Relaxed structures: Pm-3m YbPd(110) on Pm-3m ThRh3(110)

3 cells of YbPd(110) on 2 of ThRh3(110), with [1-11] along [1-10]; the film is strained by −1.4% and −1.4% in the plane and +1.5% along its normal. The learned potential PET-MAD placed the film on the substrate, for up to three pairs of terminations. DFT then relaxed up to 6 Å on each side of the interface, with the rest of the substrate held and the rest of the film rigid, and the same atoms of each slab alone.

The interface (15 Pd, 24 Rh, 8 Th and 15 Yb atoms), relaxed in r2SCAN+rVV10:
62
Lattice="0 5.791 0 -8.1897 0 0 0 0 35.84" pbc="T T F"
Th -8.188 0 6.745
Th -4.093 0 6.745
Rh -4.095 2.888 6.803
Rh 0 2.888 6.803
Rh -6.143 1.409 8.059
Rh -2.049 1.409 8.059
Rh -6.142 4.369 8.056
Rh -2.047 4.369 8.056
Rh -4.097 0 9.546
Rh -0.002 0 9.546
Th -4.099 2.895 9.55
Th -0.004 2.895 9.55
Rh -6.144 1.446 11.012
Rh -2.049 1.446 11.012
Rh -6.143 4.338 11.012
Rh -2.048 4.338 11.012
Rh -4.086 2.885 12.422
Rh -0.007 2.895 12.433
Th -8.183 5.79 12.46
Th -4.097 5.788 12.452
Rh -6.14 4.301 13.835
Rh -6.144 1.465 13.872
Rh -2.04 1.467 13.882
Rh -2.048 4.315 13.87
Rh -4.131 5.746 15.345
Rh -8.172 0.047 15.373
Th -4.045 2.882 15.373
Th -0.034 2.882 15.398
Rh -6.207 4.378 16.542
Rh -6.017 1.447 16.649
Rh -2.031 4.53 16.632
Rh -2.099 1.307 16.695
Yb -7.683 0.259 18.311
Yb -4.481 5.148 18.396
Pd -4.414 2.204 18.715
Pd -7.058 3.147 18.704
Yb -1.679 2.967 18.82
Pd -2.006 0.062 19.143
Pd -5.908 0.047 21.123
Pd -0.301 1.773 21.121
Yb -5.851 2.934 21.155
Pd -3.219 4.039 21.151
Yb -3.186 1.125 21.332
Yb -0.4 4.72 21.293
Pd -1.786 0.031 23.716
Yb -7.246 0.996 23.716
Pd -4.516 1.961 23.716
Yb -1.786 2.926 23.716
Pd -7.246 3.891 23.716
Yb -4.516 4.857 23.716
Yb -3.151 0.995 26.202
Yb -5.881 2.925 26.202
Yb -0.422 4.856 26.202
Pd -5.883 0.029 26.426
Pd -0.423 1.96 26.426
Pd -3.153 3.89 26.426
Pd -1.791 0.025 28.525
Pd -4.521 1.955 28.525
Pd -7.251 3.886 28.525
Yb -7.248 0.994 28.995
Yb -1.788 2.924 28.995
Yb -4.518 4.855 28.995

The strained slab of Pm-3m YbPd(110) alone (15 Pd and 15 Yb atoms), relaxed in r2SCAN+rVV10:
30
Lattice="0 5.791 0 -8.1897 0 0 0 0 24" pbc="T T F"
Yb -7.227 0.992 6.877
Yb -1.765 2.928 6.876
Yb -4.497 4.853 6.876
Pd -1.77 0.033 7.242
Pd -4.495 1.958 7.242
Pd -7.225 3.888 7.243
Pd -5.86 0.028 9.382
Pd -0.402 1.961 9.382
Pd -3.132 3.891 9.382
Yb -0.401 4.856 9.55
Yb -3.131 0.996 9.551
Yb -5.861 2.923 9.55
Pd -1.766 0.031 12.002
Yb -7.226 0.996 12.002
Pd -4.496 1.961 12.002
Yb -1.766 2.926 12.002
Pd -7.226 3.891 12.002
Yb -4.496 4.857 12.002
Yb -3.131 0.995 14.487
Yb -5.861 2.925 14.487
Yb -0.401 4.856 14.487
Pd -5.862 0.029 14.711
Pd -0.403 1.96 14.711
Pd -3.132 3.89 14.711
Pd -1.77 0.025 16.81
Pd -4.5 1.955 16.81
Pd -7.23 3.886 16.81
Yb -7.228 0.994 17.28
Yb -1.768 2.924 17.28
Yb -4.498 4.854 17.28

The interface (15 Pd, 24 Rh, 8 Th and 15 Yb atoms), relaxed in r2SCAN+rVV10:
62
Lattice="0 5.791 0 -8.1897 0 0 0 0 38.4" pbc="T T F"
Rh -6.143 1.17 7.698
Rh -2.048 1.17 7.698
Th -8.186 3.034 8.597
Th -4.091 3.034 8.597
Rh -4.097 0.074 8.833
Rh -0.002 0.074 8.833
Rh -6.143 4.336 10.11
Rh -2.048 4.336 10.11
Rh -6.143 1.533 10.261
Rh -2.048 1.533 10.261
Rh -4.097 2.902 11.587
Rh -0.002 2.902 11.587
Th -8.188 5.781 11.636
Th -4.093 5.781 11.636
Rh -6.142 1.448 13.046
Rh -2.047 1.448 13.046
Rh -6.142 4.343 13.046
Rh -2.047 4.343 13.046
Rh -8.164 0.02 14.488
Rh -4.105 0.028 14.493
Th -4.076 2.924 14.466
Th -0.017 2.922 14.579
Rh -2.059 1.336 15.841
Rh -6.075 4.405 15.934
Rh -6.096 1.497 15.955
Rh -2.114 4.364 15.969
Th -8.041 5.714 17.307
Th -4.143 0.245 17.464
Rh -4.134 3.075 17.451
Rh -1.351 2.436 17.992
Rh -6.988 2.961 18.005
Rh -1.988 4.853 18.663
Pd -5.919 1.491 20.028
Yb -3.239 2.734 20.174
Yb -5.973 4.424 20.213
Yb -0.562 0.835 20.421
Pd -0.382 3.64 20.414
Pd -3.496 5.709 20.634
Pd -1.999 1.767 22.835
Yb -7.405 2.641 22.848
Pd -4.676 3.773 22.812
Yb -1.931 4.641 22.827
Pd -7.354 5.493 22.773
Yb -4.743 0.883 22.859
Yb -0.602 0.775 25.331
Pd -6.062 1.74 25.331
Yb -3.332 2.705 25.331
Pd -0.602 3.67 25.331
Yb -6.062 4.635 25.331
Pd -3.332 5.601 25.331
Yb -4.697 0.774 27.817
Yb -7.427 2.704 27.817
Yb -1.967 4.635 27.817
Pd -1.968 1.739 28.041
Pd -4.698 3.669 28.041
Pd -7.428 5.599 28.041
Pd -6.066 1.734 30.14
Pd -0.607 3.664 30.14
Pd -3.337 5.595 30.14
Yb -0.604 0.773 30.61
Yb -3.334 2.703 30.61
Yb -6.064 4.633 30.61

The interface (15 Pd, 24 Rh, 8 Th and 15 Yb atoms), relaxed in r2SCAN+rVV10:
62
Lattice="0 5.791 0 -8.1897 0 0 0 0 36" pbc="T T F"
Rh -6.143 1.321 6.554
Rh -2.048 1.321 6.554
Rh -6.143 4.458 6.558
Rh -2.048 4.458 6.558
Th -4.098 2.893 7.476
Th -0.003 2.893 7.476
Rh -4.095 0.003 7.765
Rh -0.001 0.003 7.765
Rh -6.144 1.501 9.195
Rh -2.05 1.501 9.195
Rh -6.14 4.287 9.197
Rh -2.045 4.287 9.197
Rh -4.095 2.898 10.584
Rh 0 2.898 10.584
Th -8.188 5.79 10.576
Th -4.094 5.79 10.576
Rh -2.025 1.448 12.034
Rh -6.155 1.461 12.024
Rh -6.153 4.347 12.038
Rh -2.027 4.346 12.032
Rh -4.084 0.006 13.431
Th -4.063 2.897 13.437
Rh -0.012 0.001 13.5
Th -8.189 2.898 13.56
Rh -6.142 1.418 14.872
Rh -6.14 4.373 14.907
Rh -2.031 1.462 15
Rh -2.055 4.372 14.982
Th -4.021 0.067 16.24
Th -8.148 5.704 16.303
Rh -4.292 3.007 16.353
Rh -6.867 2.752 17.059
Yb -1.905 2.894 17.672
Pd -4.863 1.489 18.599
Pd -2.265 0.069 18.866
Pd -7.977 4.268 19.119
Yb -5.064 4.344 19.056
Yb -7.693 1.296 19.357
Yb -3.762 1.286 21.226
Yb -1.195 4.912 21.477
Pd -6.45 0.137 21.616
Pd -1.073 2.048 21.707
Yb -6.585 3.082 21.734
Pd -3.917 4.158 21.738
Pd -2.488 0.161 24.088
Yb -7.948 1.126 24.088
Pd -5.218 2.091 24.088
Yb -2.488 3.056 24.088
Pd -7.948 4.021 24.088
Yb -5.218 4.986 24.088
Yb -3.854 1.125 26.574
Yb -6.584 3.055 26.574
Yb -1.124 4.986 26.574
Pd -6.585 0.159 26.798
Pd -1.125 2.09 26.798
Pd -3.855 4.02 26.798
Pd -2.493 0.155 28.897
Pd -5.223 2.085 28.897
Pd -7.953 4.016 28.897
Yb -7.95 1.124 29.367
Yb -2.49 3.054 29.367
Yb -5.22 4.984 29.367
